Relaxed structures: P3121 AlPO4(10-10) on Pnna BiTaO4(010)

1 cell of AlPO4(10-10) on 2 of BiTaO4(010), with [1-210] along [001]; the film is strained by +3.5% and +1.5% in the plane and −2.2% along its normal. The learned potential PET-MAD placed the film on the substrate, for up to three pairs of terminations. DFT then relaxed up to 6 Å on each side of the interface, with the rest of the substrate held and the rest of the film rigid, and the same atoms of each slab alone.

The interface (15 Al, 16 Bi, 124 O, 15 P and 16 Ta atoms), relaxed in r2SCAN+rVV10:
186
Lattice="4.963 0 0 0 11.2677 0 0 0 61.44" pbc="T T F"
Bi 3.577 4.12 6.74
Bi 3.577 9.754 6.74
O 4.352 2.3 7.324
O 4.352 7.934 7.324
O 0.301 4.998 7.465
O 0.301 10.632 7.465
O 2.577 3.676 8.548
O 2.577 9.309 8.548
O 2.445 0.697 8.572
O 2.445 6.33 8.572
Ta 3.711 1.939 9.124
Ta 3.711 7.573 9.124
Ta 1.134 4.866 9.208
Ta 1.134 10.5 9.208
O 0.056 3.455 9.839
O 0.056 9.089 9.839
O 4.94 0.692 9.887
O 4.94 6.326 9.887
O 2.872 2.343 10.891
O 2.872 7.977 10.891
O 2.021 5.131 10.992
O 2.021 10.764 10.992
Bi 1.36 1.408 12.088
Bi 3.603 4.225 12.088
Bi 1.36 7.042 12.088
Bi 3.603 9.859 12.088
O 2.92 0.492 13.232
O 2.043 3.309 13.232
O 2.92 6.126 13.232
O 2.043 8.943 13.232
O 0.035 2.023 14.382
O 4.928 4.84 14.382
O 0.035 7.657 14.382
O 4.928 10.474 14.382
Ta 3.722 0.765 15.027
Ta 1.241 3.581 15.027
Ta 3.722 6.398 15.027
Ta 1.241 9.215 15.027
O 2.446 2.023 15.672
O 2.517 4.84 15.672
O 2.446 7.657 15.672
O 2.517 10.474 15.672
O 4.525 0.492 16.823
O 0.438 3.309 16.823
O 4.525 6.126 16.823
O 0.438 8.943 16.823
Bi 1.121 1.408 17.966
Bi 3.842 4.225 17.966
Bi 1.121 7.042 17.966
Bi 3.842 9.859 17.966
O 4.525 2.325 19.11
O 0.438 5.142 19.11
O 4.525 7.959 19.11
O 0.438 10.776 19.11
O 2.446 0.793 20.26
O 2.517 3.61 20.26
O 2.446 6.427 20.26
O 2.517 9.244 20.26
Ta 3.722 2.052 20.905
Ta 1.241 4.869 20.905
Ta 3.722 7.686 20.905
Ta 1.241 10.503 20.905
O 0.035 0.793 21.55
O 4.928 3.61 21.55
O 0.035 6.427 21.55
O 4.928 9.244 21.55
O 2.92 2.325 22.701
O 2.043 5.142 22.701
O 2.92 7.959 22.701
O 2.043 10.776 22.701
Bi 1.36 1.408 23.844
Bi 3.603 4.225 23.844
Bi 1.36 7.042 23.844
Bi 3.603 9.859 23.844
O 2.943 0.497 24.943
O 2.936 6.121 24.951
O 2.101 3.314 25.079
O 2.091 8.937 25.06
O 0.056 2.03 26.132
O 4.816 4.72 26.126
O 0.078 7.629 26.115
O 4.833 10.374 26.084
Ta 3.836 0.698 26.731
Ta 3.848 6.329 26.713
Ta 1.248 3.606 26.877
Ta 1.247 9.269 26.862
O 2.5 2.01 27.39
O 2.523 7.659 27.357
O 2.338 10.68 27.445
O 2.281 5.093 27.475
O 4.651 0.478 28.451
O 4.588 6.135 28.499
O 0.65 8.768 28.612
O 0.672 3.186 28.665
Bi 1.471 6.855 29.034
Bi 1.436 1.277 29.147
O 4.539 1.783 31.133
P 4.72 2.739 32.22
O 3.885 4.054 32.177
O 1.228 3.165 32.496
Al 2.338 4.423 32.802
O 1.321 5.944 33.023
O 4.302 2.075 33.626
P 1.621 6 34.522
O 2.671 4.869 34.624
O 2.082 7.397 34.946
Al 0.145 1.684 35.031
O 1.797 2.248 35.288
O 0.425 5.627 35.456
O 0.038 0.105 35.734
O 4.081 9.082 36.173
O 4.1 2.991 36.257
Al 2.566 8.246 36.367
P 2.548 2.659 36.545
Al 0.198 4.497 36.736
P 0.066 10.159 36.678
O 1.463 9.555 36.796
O 1.8 3.82 37.199
O 2.586 1.446 37.467
O 2.733 6.921 37.533
O 4.591 10.665 38.065
O 4.495 5.204 38.184
Al 3.631 0.739 38.651
P 3.621 6.372 38.652
O 4.49 7.544 39.12
O 4.589 2.081 39.239
O 2.73 5.838 39.771
O 2.648 0.024 39.894
O 1.546 3.198 40.36
O 1.718 8.994 40.368
P 0.145 2.627 40.569
Al 0.147 8.264 40.578
Al 2.629 4.48 40.87
P 2.626 10.118 40.879
O 4.202 3.751 41.082
O 4.026 9.545 41.088
O 0.166 1.449 41.548
O 0.25 6.904 41.674
O 2.11 10.665 42.209
O 2.014 5.204 42.327
Al 1.15 0.739 42.794
P 1.14 6.372 42.795
O 2.008 7.544 43.263
O 2.107 2.081 43.382
O 0.249 5.838 43.914
O 0.166 0.024 44.038
O 4.028 3.198 44.504
O 4.199 8.994 44.511
P 2.627 2.627 44.712
Al 2.629 8.264 44.721
Al 0.148 4.48 45.014
P 0.144 10.118 45.022
O 1.72 3.751 45.225
O 1.545 9.545 45.231
O 2.647 1.449 45.691
O 2.731 6.904 45.818
O 4.591 10.665 46.352
O 4.495 5.204 46.47
Al 3.631 0.739 46.938
P 3.621 6.372 46.939
O 4.49 7.544 47.406
O 4.589 2.081 47.526
O 2.74 5.835 48.07
O 2.675 11.228 48.189
O 1.918 8.847 48.557
O 1.497 3.185 48.703
P 0.104 2.604 48.89
Al 0.28 8.154 48.853
P 2.678 10.039 49.136
Al 2.57 4.5 49.234
O 4.102 3.649 49.426
O 4.215 9.708 49.485
O 0.135 1.368 49.823
O 0.192 6.913 49.996
O 1.961 10.447 50.43
O 1.853 5.161 50.633
Al 0.323 11.122 50.602
P 0.981 6.298 51.224
O 2.013 7.45 51.537
O 4.832 11.09 52.215
O 0.124 5.919 52.343
Al 2.433 8.539 52.747
O 4.085 8.843 52.844
P 4.848 10.092 53.444
O 1.36 9.581 53.517
O 4.288 10.644 54.663

The strained slab of P3121 AlPO4(10-10) alone (15 Al, 60 O and 15 P atoms), relaxed in r2SCAN+rVV10:
90
Lattice="4.963 0 0 0 11.2677 0 0 0 38.4" pbc="T T F"
O 4.546 1.888 7.385
P 4.698 2.713 8.566
O 3.871 4.046 8.614
O 1.193 3.128 8.95
Al 2.321 4.367 9.243
O 1.313 5.903 9.399
O 4.248 1.956 9.924
P 1.583 5.989 10.899
O 2.632 4.86 11.048
Al 0.108 1.641 11.34
O 2.034 7.394 11.303
O 1.752 2.215 11.63
O 0.375 5.622 11.82
O 0.006 0.078 12.082
O 4.057 9.051 12.52
O 4.053 2.964 12.582
Al 2.535 8.23 12.724
P 2.504 2.628 12.884
P 0.034 10.135 13.027
Al 0.147 4.465 13.076
O 1.435 9.54 13.153
O 1.746 3.78 13.543
O 2.551 1.416 13.807
O 2.692 6.898 13.882
O 4.551 10.638 14.412
O 4.455 5.176 14.53
Al 3.591 0.711 14.997
P 3.58 6.345 14.998
O 4.449 7.517 15.466
O 4.548 2.054 15.585
O 2.69 5.81 16.117
O 2.607 11.264 16.241
O 1.506 3.17 16.706
O 1.677 8.966 16.714
P 0.104 2.599 16.915
Al 0.106 8.236 16.924
Al 2.588 4.452 17.217
P 2.585 10.09 17.225
O 4.161 3.723 17.428
O 3.986 9.517 17.434
O 0.125 1.422 17.895
O 0.209 6.876 18.021
O 2.069 10.638 18.555
O 1.973 5.176 18.673
Al 1.109 0.711 19.141
P 1.099 6.345 19.142
O 1.967 7.517 19.609
O 2.066 2.054 19.729
O 0.208 5.81 20.26
O 0.125 11.264 20.384
O 3.987 3.17 20.85
O 4.159 8.966 20.857
P 2.586 2.599 21.058
Al 2.588 8.236 21.067
Al 0.107 4.452 21.36
P 0.104 10.09 21.368
O 1.679 3.723 21.571
O 1.504 9.517 21.577
O 2.606 1.422 22.038
O 2.69 6.876 22.164
O 4.551 10.638 22.698
O 4.455 5.176 22.817
Al 3.591 0.711 23.284
P 3.58 6.345 23.285
O 4.449 7.517 23.753
O 4.548 2.054 23.872
O 2.7 5.807 24.416
O 2.634 11.201 24.535
O 1.877 8.819 24.904
O 1.456 3.158 25.049
P 0.063 2.576 25.236
Al 0.239 8.126 25.199
P 2.638 10.012 25.483
Al 2.53 4.472 25.58
O 4.061 3.621 25.772
O 4.175 9.68 25.832
O 0.094 1.341 26.169
O 0.151 6.886 26.342
O 1.92 10.419 26.776
Al 0.282 11.094 26.948
O 1.812 5.134 26.979
P 0.941 6.27 27.57
O 1.972 7.422 27.883
O 4.791 11.062 28.561
O 0.083 5.891 28.689
Al 2.393 8.511 29.093
O 4.044 8.815 29.191
P 4.807 10.064 29.79
O 1.319 9.554 29.863
O 4.247 10.617 31.01
